Relaxed point defects in Ag4HgGe2S7 (Cc)

Each is one defect in a periodic cell, named by the atoms that it adds and removes. Nearby atoms may have rearranged, and its site needn't be the most stable one. Unless it was free, the lattice is the bulk crystal's, which may come from another functional.

Ge in place of one Hg atom (Ag24Ge13Hg5S42, charge +1, atomic moments summing to 0.7 μB), relaxed in r2SCAN:
84
Lattice="-0.5418 0 10.571 8.8105 -10.2268 0.0219 8.8105 10.2268 0.0219" pbc="T T T"
S 11.668 -5.757 0.326
S 2.895 -2.296 0.3
S 11.644 1.078 0.344
Ag 12.535 -1.306 0.629
Ag 12.5 5.524 0.641
Ag 3.767 2.11 0.677
S 6.807 5.541 1.041
S 15.594 2.145 1.092
S 6.801 -1.053 1.151
S 1.784 0.864 1.649
Ge 7.476 1.23 1.566
S 10.597 -2.569 1.676
S 10.574 4.26 1.701
Hg 7.443 7.998 1.813
Hg 7.435 -5.709 1.895
Ge 11.111 -4.657 2.133
Ge 2.296 -1.219 2.108
Ge 11.108 2.182 2.151
S 5.393 -4.292 2.511
S 5.544 2.331 2.503
S 14.169 -0.975 2.565
Ge 14.766 1.151 2.909
Ge 6.026 4.554 2.863
Ge 5.954 -2.177 2.953
S 9.381 1.14 3.231
S 9.491 -5.669 3.313
S 9.476 7.962 3.267
S 12.914 -4.664 3.643
Ag 9.724 -1.492 3.741
S 4.049 -1.154 3.681
S 12.873 2.245 3.68
Ag 9.741 -8.342 3.769
Ag 9.717 5.316 3.78
S 7.391 -8.775 4.547
S 7.412 -1.961 4.591
S 7.391 4.82 4.57
Ag 4.621 -5.625 4.655
Ag 13.433 -2.332 4.7
Ag 4.646 1.136 4.711
Ag 8.535 2.652 5.123
Ag 8.508 9.497 5.142
Ag 8.493 -4.166 5.201
S 11.408 -1.126 5.566
S 2.61 2.306 5.571
S 11.382 5.719 5.613
Ag 12.213 1.261 5.945
Ag 12.222 -5.517 5.953
Ag 3.413 -2.131 5.953
S 6.502 -5.539 6.352
S 15.333 -2.141 6.356
S 6.538 1.258 6.359
S 1.473 -0.852 6.93
S 10.297 -4.264 6.983
S 10.281 2.547 6.955
Hg 7.148 -7.944 7.137
Hg 7.15 -1.165 7.173
Hg 7.172 5.74 7.172
Ge 10.849 -2.183 7.4
Ge 2.011 1.224 7.381
Ge 10.842 4.621 7.425
S 13.898 0.96 7.843
S 5.093 4.398 7.827
S 5.077 -2.436 7.86
Ge 5.627 2.264 8.11
Ge 5.687 -4.565 8.181
Ge 14.51 -1.158 8.184
S 9.234 -1.113 8.547
S 9.208 -7.953 8.555
S 9.215 5.634 8.608
S 12.627 -2.252 8.93
S 3.792 1.171 8.92
S 12.619 4.552 8.952
Ag 9.499 8.296 9.046
Ag 9.434 -5.307 9.077
Ag 9.481 1.54 9.069
S 7.11 1.954 9.817
S 7.152 8.795 9.818
S 7.098 -4.793 9.874
Ag 13.143 -4.56 10.02
Ag 4.397 -1.126 10.019
Ag 13.154 2.209 10.009
Ag 8.253 -9.47 10.445
Ag 8.371 -2.71 10.375
Ag 8.248 4.106 10.494
